Relaxed structures from a DFT study of interstitial B at the 1/2⟨111⟩ screw dislocation in W (Im-3m)

They can include metastable forms and reference structures, such as a clean host or a free molecule. Learned potentials proposed many of the starting structures, and made any amorphous part.

The defect in the dipole's cell (BW693), relaxed in PBEsol with the first 486 atoms held:
694
Lattice="27.0911 -24.573 1.3645 27.0911 24.573 -1.3645 0 0 8.1959" pbc="T T T"
W 27.739 21.22 -1.048
W 14.846 12.286 -0.56
W 38.057 12.286 -0.622
W 18.725 10.058 -0.394
W 34.188 10.056 -0.444
W 18.725 14.513 -0.394
W 34.188 14.516 -0.444
W 18.73 5.598 -0.292
W 22.596 7.825 -0.271
W 30.321 7.82 -0.297
W 26.46 10.053 -0.285
W 22.595 12.285 -0.315
W 30.324 12.285 -0.341
W 26.46 14.517 -0.285
W 22.596 16.746 -0.27
W 30.321 16.75 -0.297
W 26.457 5.587 -0.202
W 26.457 18.983 -0.201
W 30.312 21.222 -0.164
W 18.73 1.13 -0.056
W 9.648 3.382 -0.082
W 22.593 3.359 -0.137
W 26.447 1.117 -0.048
W 26.448 23.455 -0.047
W 9.663 7.834 0.073
W 18.719 -3.354 0.215
W 14.889 -1.138 0.218
W 13.558 5.616 0.33
W 13.552 10.061 0.293
W 4.501 -1.111 0.377
W 36.767 14.515 0.355
W 14.84 -5.6 0.491
W 8.349 1.134 0.536
W 17.436 7.83 0.506
W 17.432 12.285 0.46
W 32.9 12.285 0.502
W 32.897 16.749 0.546
W 4.494 3.365 0.618
W 21.306 10.056 0.584
W 29.036 10.053 0.603
W 25.172 12.285 0.616
W 21.306 14.514 0.584
W 29.035 14.518 0.603
W 13.577 1.143 0.677
W 17.444 3.369 0.681
W 21.307 5.595 0.679
W 29.031 5.586 0.688
W 25.172 7.822 0.658
W 25.172 16.748 0.659
W 29.031 18.985 0.689
W 10.966 -7.831 0.756
W 10.956 -3.378 0.835
W 25.167 3.355 0.781
W 25.166 21.217 0.783
W 21.302 1.125 0.865
W 29.02 1.113 0.852
W 8.365 5.604 0.854
W 7.092 -5.594 1.009
W 29.011 -3.359 1.044
W 17.446 -1.116 1.026
W 25.157 -1.118 0.955
W 25.147 -18.984 1.107
W 25.147 -5.588 1.108
W 21.292 -3.351 1.072
W 12.257 3.415 1.137
W 12.257 7.837 1.137
W 32.874 -18.973 1.198
W 29.008 -16.746 1.177
W 25.144 -14.517 1.191
W 21.28 -12.286 1.248
W 29.009 -12.286 1.222
W 25.144 -10.054 1.192
W 21.283 -7.821 1.204
W 29.009 -7.825 1.177
W 7.067 -1.116 1.246
W 32.879 -14.514 1.3
W 32.879 -10.059 1.301
W 17.422 -5.593 1.263
W 16.141 10.059 1.327
W 35.477 12.286 1.317
W 17.416 -10.056 1.35
W 13.556 -3.378 1.437
W 3.211 1.126 1.408
W 16.149 5.603 1.419
W 35.476 16.746 1.351
W 13.547 -12.287 1.528
W 36.758 -12.287 1.467
W 13.547 -7.831 1.515
W 20.017 7.828 1.501
W 23.884 10.054 1.53
W 31.611 10.053 1.461
W 20.015 12.285 1.454
W 27.748 12.285 1.518
W 23.884 14.516 1.531
W 31.611 14.518 1.461
W 10.935 1.141 1.594
W 7.069 3.37 1.591
W 23.882 5.591 1.617
W 27.747 7.82 1.56
W 27.747 16.75 1.561
W 23.882 18.98 1.618
W 31.605 18.983 1.552
W 16.163 1.133 1.737
W 20.019 3.365 1.655
W 27.739 3.351 1.683
W 27.739 21.22 1.684
W 9.673 -5.6 1.781
W 23.876 1.121 1.778
W 27.728 -23.452 1.859
W 20.012 -1.111 1.896
W 27.729 -1.121 1.861
W 10.956 5.617 1.943
W 27.721 -18.98 2.021
W 27.722 -5.591 2.021
W 23.865 -3.352 1.955
W 23.857 -16.751 2.078
W 31.587 -16.744 2.137
W 27.72 -14.516 2.108
W 23.856 -12.286 2.12
W 27.72 -10.055 2.108
W 23.857 -7.821 2.079
W 31.587 -7.828 2.138
W 19.999 -5.588 2.088
W 5.793 -3.355 2.058
W 16.145 -3.365 2.138
W 9.624 -1.138 2.056
W 38.057 12.286 2.11
W 19.993 -14.518 2.177
W 31.589 -12.286 2.185
W 19.993 -10.054 2.177
W 1.929 -1.114 2.218
W 14.85 7.834 2.201
W 14.846 12.286 2.172
W 35.463 -14.513 2.311
W 16.127 -12.286 2.321
W 35.463 -10.06 2.311
W 16.128 -7.826 2.288
W 5.783 1.13 2.329
W 52.247 1.117 2.321
W 18.725 10.058 2.338
W 34.188 10.056 2.288
W 18.725 14.513 2.338
W 34.188 14.516 2.288
W 14.865 3.382 2.354
W 18.73 5.598 2.44
W 30.321 7.82 2.435
W 26.46 10.053 2.447
W 22.595 12.285 2.417
W 30.324 12.285 2.391
W 26.46 14.517 2.447
W 30.321 16.75 2.435
W 39.348 -12.287 2.501
W 12.256 -10.059 2.502
W 12.257 -5.603 2.502
W 12.258 -1.144 2.499
W 26.457 5.587 2.53
W 22.596 7.825 2.461
W 22.596 16.746 2.462
W 26.457 18.983 2.531
W 9.648 3.382 2.65
W 22.593 3.359 2.595
W 30.312 21.222 2.568
W 18.73 1.13 2.676
W 26.447 1.117 2.684
W 26.448 23.455 2.685
W 22.584 -1.114 2.787
W 9.663 7.834 2.805
W 26.437 -21.217 2.856
W 8.368 -3.366 2.867
W 18.719 -3.354 2.947
W 26.438 -3.355 2.857
W 30.297 -18.976 2.959
W 26.432 -16.749 2.979
W 22.568 -14.518 3.035
W 26.432 -12.285 3.023
W 22.568 -10.053 3.035
W 26.432 -7.823 2.98
W 22.573 -5.587 2.95
W 30.297 -5.596 2.959
W 14.889 -1.138 2.95
W 13.552 10.061 3.025
W 34.168 -16.743 3.132
W 30.298 -14.515 3.054
W 18.704 -12.286 3.137
W 30.298 -10.057 3.055
W 18.707 -7.823 3.093
W 4.501 -1.111 3.109
W 13.558 5.616 3.062
W 36.767 14.515 3.087
W 34.172 -12.286 3.178
W 14.84 -5.6 3.223
W 17.436 7.83 3.238
W 17.432 12.285 3.192
W 32.9 12.285 3.234
W 38.052 -14.512 3.345
W 14.837 -10.058 3.283
W 8.349 1.134 3.268
W 21.306 10.056 3.316
W 29.036 10.053 3.335
W 25.172 12.285 3.348
W 21.306 14.514 3.316
W 29.035 14.518 3.335
W 32.897 16.749 3.278
W 13.577 1.143 3.409
W 4.494 3.365 3.35
W 17.444 3.369 3.413
W 21.307 5.595 3.411
W 29.031 5.586 3.42
W 25.172 7.822 3.39
W 25.172 16.748 3.391
W 29.031 18.985 3.421
W 10.966 -7.831 3.488
W 25.167 3.355 3.513
W 25.166 21.217 3.515
W 10.956 -3.378 3.567
W 21.302 1.125 3.597
W 29.02 1.113 3.584
W 8.365 5.604 3.586
W 7.092 -5.594 3.741
W 25.157 -1.118 3.687
W 29.011 -21.213 3.774
W 25.147 -18.984 3.839
W 25.147 -5.588 3.84
W 21.292 -3.351 3.804
W 29.011 -3.359 3.776
W 17.446 -1.116 3.758
W 32.874 -18.973 3.93
W 29.008 -16.746 3.909
W 25.144 -14.517 3.923
W 25.144 -10.054 3.924
W 21.283 -7.821 3.936
W 29.009 -7.825 3.909
W 12.257 3.415 3.869
W 12.257 7.837 3.869
W 32.879 -14.514 4.032
W 21.28 -12.286 3.98
W 29.009 -12.286 3.954
W 32.879 -10.059 4.033
W 17.422 -5.593 3.995
W 7.067 -1.116 3.978
W 35.477 12.286 4.049
W 17.416 -10.056 4.082
W 3.211 1.126 4.14
W 16.141 10.059 4.059
W 35.476 16.746 4.083
W 36.758 -12.287 4.199
W 13.547 -7.831 4.247
W 13.556 -3.378 4.169
W 16.149 5.603 4.151
W 20.017 7.828 4.233
W 31.611 10.053 4.193
W 20.015 12.285 4.186
W 31.611 14.518 4.193
W 13.547 -12.287 4.26
W 10.935 1.141 4.326
W 7.069 3.37 4.323
W 23.882 5.591 4.349
W 27.747 7.82 4.292
W 23.884 10.054 4.262
W 27.748 12.285 4.25
W 23.884 14.516 4.263
W 27.747 16.75 4.293
W 31.605 18.983 4.283
W 20.019 3.365 4.387
W 27.739 3.351 4.415
W 23.882 18.98 4.35
W 27.739 21.22 4.416
W 9.673 -5.6 4.513
W 16.163 1.133 4.469
W 23.876 1.121 4.51
W 27.728 -23.452 4.591
W 20.012 -1.111 4.628
W 27.729 -1.121 4.593
W 23.865 -3.352 4.687
W 10.956 5.617 4.675
W 27.721 -18.98 4.753
W 23.857 -16.751 4.81
W 27.72 -14.516 4.84
W 27.72 -10.055 4.84
W 23.857 -7.821 4.811
W 19.999 -5.588 4.82
W 27.722 -5.591 4.753
W 5.793 -3.355 4.79
W 9.624 -1.138 4.788
W 38.057 12.286 4.842
W 31.587 -16.744 4.869
W 19.993 -14.518 4.909
W 23.856 -12.286 4.852
W 31.589 -12.286 4.917
W 19.993 -10.054 4.909
W 31.587 -7.828 4.87
W 16.145 -3.365 4.87
W 14.85 7.834 4.933
W 14.846 12.286 4.904
W 35.463 -14.513 5.043
W 35.463 -10.06 5.043
W 16.128 -7.827 5.02
W 1.929 -1.114 4.95
W 34.188 10.056 5.02
W 34.188 14.516 5.02
W 16.127 -12.286 5.053
W 5.783 1.13 5.061
W 52.247 1.117 5.053
W 14.865 3.382 5.086
W 18.725 10.058 5.07
W 22.595 12.285 5.149
W 30.324 12.285 5.123
W 18.725 14.513 5.07
W 39.348 -12.287 5.233
W 12.256 -10.059 5.234
W 12.257 -5.603 5.234
W 12.258 -1.144 5.231
W 18.73 5.598 5.172
W 22.596 7.825 5.193
W 30.321 7.82 5.167
W 26.46 10.053 5.179
W 26.46 14.517 5.179
W 22.596 16.746 5.194
W 30.321 16.75 5.167
W 22.593 3.359 5.327
W 26.457 5.587 5.262
W 26.457 18.983 5.263
W 30.312 21.222 5.3
W 18.73 1.13 5.408
W 26.447 1.117 5.416
W 9.648 3.382 5.382
W 26.448 23.455 5.417
W 22.584 -1.114 5.519
W 9.663 7.834 5.537
W 26.437 -21.217 5.588
W 8.368 -3.366 5.599
W 26.438 -3.355 5.589
W 30.297 -18.976 5.691
W 26.432 -16.749 5.711
W 26.432 -7.823 5.712
W 22.573 -5.587 5.682
W 30.297 -5.596 5.691
W 18.719 -3.354 5.679
W 14.889 -1.138 5.682
W 22.568 -14.518 5.767
W 30.298 -14.515 5.786
W 26.432 -12.285 5.755
W 22.568 -10.053 5.767
W 30.298 -10.057 5.786
W 18.707 -7.823 5.825
W 4.501 -1.111 5.841
W 13.558 5.616 5.794
W 13.552 10.061 5.757
W 36.767 14.515 5.819
W 34.168 -16.743 5.864
W 18.704 -12.286 5.869
W 34.172 -12.286 5.91
W 17.432 12.285 5.924
W 14.837 -10.058 6.015
W 14.84 -5.6 5.955
W 8.349 1.134 6
W 17.436 7.83 5.97
W 21.306 10.056 6.048
W 32.9 12.285 5.966
W 21.306 14.514 6.048
W 32.897 16.749 6.01
W 38.052 -14.512 6.077
W 13.577 1.143 6.141
W 4.494 3.365 6.082
W 17.444 3.369 6.145
W 21.307 5.595 6.143
W 25.172 7.822 6.122
W 29.036 10.053 6.067
W 25.172 12.285 6.08
W 29.035 14.518 6.067
W 25.172 16.748 6.123
W 10.966 -7.831 6.22
W 25.167 3.355 6.245
W 29.031 5.586 6.152
W 29.031 18.985 6.153
W 25.166 21.217 6.247
W 10.956 -3.378 6.299
W 21.302 1.125 6.329
W 29.02 1.113 6.316
W 8.365 5.604 6.318
W 25.157 -1.118 6.419
W 29.011 -21.213 6.506
W 7.092 -5.594 6.473
W 21.292 -3.351 6.536
W 29.011 -3.359 6.508
W 17.446 -1.116 6.49
W 25.147 -18.984 6.571
W 29.008 -16.746 6.641
W 29.009 -7.825 6.641
W 25.147 -5.588 6.572
W 12.257 3.415 6.601
W 12.257 7.837 6.601
W 32.874 -18.973 6.662
W 25.144 -14.517 6.655
W 21.28 -12.286 6.712
W 29.009 -12.286 6.686
W 25.144 -10.054 6.655
W 21.283 -7.821 6.668
W 17.422 -5.593 6.727
W 7.067 -1.116 6.71
W 32.879 -14.514 6.764
W 17.416 -10.056 6.814
W 32.879 -10.059 6.765
W 16.141 10.059 6.791
W 35.477 12.286 6.781
W 35.476 16.746 6.815
W 36.758 -12.287 6.931
W 13.556 -3.378 6.901
W 3.211 1.126 6.872
W 16.149 5.603 6.883
W 31.611 10.053 6.925
W 20.015 12.285 6.918
W 31.611 14.518 6.926
W 13.547 -12.287 6.992
W 13.547 -7.831 6.979
W 20.017 7.828 6.965
W 27.747 7.82 7.024
W 23.884 10.054 6.994
W 27.748 12.285 6.982
W 23.884 14.516 6.995
W 27.747 16.75 7.025
W 31.605 18.983 7.016
W 10.935 1.141 7.058
W 7.069 3.37 7.055
W 20.019 3.365 7.119
W 27.739 3.351 7.147
W 23.882 5.591 7.081
W 23.882 18.98 7.082
W 9.673 -5.6 7.245
W 16.163 1.133 7.201
W 23.876 1.121 7.242
W 27.728 -23.452 7.323
W 27.729 -1.121 7.325
W 23.865 -3.352 7.419
W 20.012 -1.111 7.36
W 10.956 5.617 7.407
W 27.721 -18.98 7.485
W 23.857 -16.751 7.542
W 23.857 -7.821 7.543
W 27.722 -5.591 7.485
W 5.793 -3.355 7.522
W 9.624 -1.138 7.52
W 31.587 -16.744 7.601
W 19.993 -14.518 7.641
W 27.72 -14.516 7.572
W 23.856 -12.286 7.584
W 31.589 -12.286 7.649
W 19.993 -10.054 7.641
W 27.72 -10.055 7.572
W 31.587 -7.828 7.602
W 19.999 -5.588 7.552
W 16.145 -3.365 7.602
W 1.929 -1.114 7.682
W 14.85 7.834 7.665
W 35.463 -14.513 7.775
W 16.127 -12.286 7.785
W 35.463 -10.06 7.775
W 16.128 -7.827 7.752
W 5.783 1.13 7.793
W 52.247 1.117 7.785
W 14.865 3.382 7.819
W 39.348 -12.287 7.966
W 12.256 -10.059 7.966
W 12.257 -5.603 7.966
W 12.258 -1.144 7.963
W 26.437 -21.217 8.32
W 8.368 -3.366 8.331
W 26.438 -3.355 8.321
W 22.584 -1.114 8.251
W 30.297 -18.976 8.423
W 26.432 -16.749 8.443
W 26.432 -7.823 8.444
W 22.573 -5.587 8.414
W 30.297 -5.596 8.423
W 22.568 -14.518 8.499
W 30.298 -14.515 8.518
W 26.432 -12.285 8.487
W 22.568 -10.053 8.499
W 30.298 -10.057 8.519
W 34.168 -16.743 8.596
W 18.704 -12.286 8.601
W 34.172 -12.286 8.642
W 18.707 -7.823 8.557
W 14.837 -10.058 8.748
W 38.052 -14.512 8.809
W 29.011 -21.213 9.238
W 30.308 3.35 -0.158
W 44.516 5.6 -0.097
W 40.642 3.364 0.145
W 34.165 -3.367 0.229
W 38.088 -1.11 0.239
B 40.521 0.311 0.227
W 40.637 7.832 0.174
W 47.112 -3.368 0.265
W 43.246 -1.137 0.291
W 50.967 -1.122 0.406
W 36.766 10.059 0.365
W 47.111 1.109 0.518
W 36.75 5.613 0.464
W 38.05 -10.065 0.608
W 38.038 -5.626 0.557
W 32.894 7.825 0.556
W 36.678 1.144 0.744
W 32.872 3.354 0.712
W 47.093 5.592 0.723
W 21.309 18.975 0.668
W 41.939 -7.843 0.81
W 43.248 3.375 0.77
W 41.95 -3.397 0.891
W 43.219 7.829 0.936
W 45.823 -5.605 1.046
W 32.877 -1.132 0.974
W 39.348 10.061 1.149
W 21.284 -16.75 1.204
W 32.875 -5.598 1.198
W 49.685 -3.362 1.219
W 39.343 5.607 1.189
W 36.751 -3.363 1.268
W 45.82 -1.135 1.274
W 16.141 14.508 1.319
W 17.416 -14.516 1.356
W 36.751 -7.837 1.429
W 49.677 1.112 1.414
W 35.472 7.832 1.371
W 39.138 1.269 1.544
W 35.431 3.375 1.548
W 20.019 16.741 1.492
W 40.641 -10.066 1.649
W 42.025 1.205 1.626
W 45.819 3.359 1.577
W 31.599 5.589 1.562
W 40.645 -5.626 1.653
W 40.666 -1.19 1.843
W 31.587 1.109 1.756
W 44.528 -7.838 1.852
W 35.454 -1.129 1.918
W 41.93 5.602 1.885
W 41.928 10.059 1.928
W 23.867 -21.22 1.953
W 31.587 -3.365 1.987
W 44.534 -3.374 1.994
W 35.455 -5.601 2.212
W 48.396 -1.13 2.215
W 38.056 7.836 2.153
W 37.978 3.439 2.327
W 44.566 1.121 2.379
W 48.388 3.352 2.434
W 34.168 5.599 2.404
W 39.344 -7.844 2.483
W 39.342 -3.416 2.451
W 34.151 1.114 2.638
W 30.308 3.35 2.574
W 44.514 5.596 2.634
W 43.239 -5.615 2.734
W 30.302 -1.127 2.778
W 22.575 -18.985 2.949
W 40.634 3.396 2.88
W 40.637 7.834 2.906
W 34.165 -3.367 2.959
W 47.113 -3.369 2.995
W 38.024 -1.136 2.968
W 43.258 -1.138 3.019
W 18.708 -16.747 3.098
W 34.168 -7.83 3.131
W 50.968 -1.123 3.138
W 36.766 10.06 3.098
W 47.113 1.11 3.25
W 36.743 5.622 3.203
W 38.049 -10.065 3.34
W 38.043 -5.619 3.283
W 32.893 7.826 3.288
W 32.876 3.353 3.446
W 21.309 18.974 3.4
W 41.94 -7.844 3.541
W 36.697 1.137 3.489
W 43.245 3.38 3.517
W 47.091 5.59 3.456
W 41.954 -3.408 3.627
W 32.878 -1.131 3.707
W 43.218 7.827 3.669
W 45.825 -5.605 3.777
W 21.284 -16.75 3.936
W 32.876 -5.598 3.931
W 39.342 5.615 3.929
W 39.348 10.061 3.882
W 36.742 -3.379 4.004
W 49.685 -3.362 3.952
W 45.829 -1.137 4.009
W 17.416 -14.515 4.087
W 49.677 1.113 4.147
W 35.471 7.833 4.106
W 16.141 14.507 4.051
W 36.751 -7.837 4.16
W 39.288 1.154 4.16
W 20.019 16.741 4.225
W 41.986 1.136 4.293
W 35.44 3.37 4.282
W 45.818 3.357 4.309
W 31.6 5.589 4.294
W 40.641 -10.066 4.38
W 40.645 -5.633 4.383
W 40.655 -1.194 4.517
W 31.588 1.109 4.487
W 44.53 -7.839 4.581
W 41.93 5.607 4.618
W 23.867 -21.221 4.685
W 31.587 -3.365 4.718
W 44.543 -3.382 4.721
W 35.444 -1.134 4.653
W 41.928 10.059 4.66
W 35.458 -5.6 4.943
W 48.395 -1.129 4.947
W 38.056 7.834 4.886
W 38.019 3.391 5.036
W 44.553 1.113 5.099
W 34.173 5.596 5.136
W 39.343 -7.844 5.214
W 39.338 -3.429 5.171
W 48.385 3.351 5.165
W 30.308 3.349 5.306
W 34.152 1.114 5.373
W 44.516 5.599 5.369
W 43.249 -5.632 5.466
W 30.303 -1.127 5.51
W 40.644 3.376 5.612
W 40.637 7.834 5.64
W 22.574 -18.985 5.681
W 34.165 -3.368 5.694
W 47.113 -3.369 5.729
W 38.03 -1.153 5.707
W 43.264 -1.16 5.749
W 18.707 -16.747 5.829
W 36.766 10.06 5.83
W 34.167 -7.83 5.863
W 50.969 -1.123 5.87
W 36.753 5.605 5.934
W 38.042 -5.622 6.018
W 47.106 1.109 5.984
W 32.893 7.825 6.02
W 38.05 -10.065 6.072
W 21.309 18.974 6.133
W 36.7 1.135 6.21
W 32.876 3.354 6.177
W 43.252 3.379 6.237
W 47.093 5.592 6.187
W 41.94 -7.85 6.273
W 41.976 -3.471 6.338
W 32.876 -1.133 6.439
W 43.217 7.829 6.401
W 45.826 -5.605 6.51
W 39.348 10.06 6.613
W 21.284 -16.75 6.668
W 32.876 -5.598 6.662
W 36.749 -3.375 6.74
W 49.685 -3.361 6.683
W 45.824 -1.134 6.741
W 39.343 5.602 6.656
W 17.416 -14.516 6.819
W 39.27 1.167 6.832
W 35.471 7.831 6.836
W 16.141 14.508 6.784
W 36.751 -7.838 6.891
W 49.678 1.113 6.878
W 42.039 1.12 6.969
W 35.445 3.368 7.012
W 45.818 3.356 7.041
W 31.6 5.589 7.026
W 20.018 16.742 6.957
W 40.641 -10.067 7.112
W 40.644 -5.644 7.117
W 40.672 -1.387 7.132
W 31.588 1.109 7.218
W 44.529 -7.838 7.316
W 23.867 -21.22 7.417
W 35.462 -1.135 7.39
W 41.926 5.598 7.351
W 41.928 10.059 7.393
W 31.587 -3.366 7.451
W 44.538 -3.377 7.46
W 38.055 7.833 7.616
W 35.456 -5.601 7.676
W 48.396 -1.129 7.679
W 44.545 1.116 7.843
W 38.026 3.383 7.773
W 39.342 -7.849 7.948
W 39.334 -3.453 7.918
W 48.387 3.351 7.898
W 34.173 5.596 7.867
W 34.145 1.112 8.101
W 43.245 -5.622 8.205
W 30.303 -1.127 8.243
W 22.574 -18.985 8.413
W 18.707 -16.748 8.561
W 34.168 -7.83 8.594
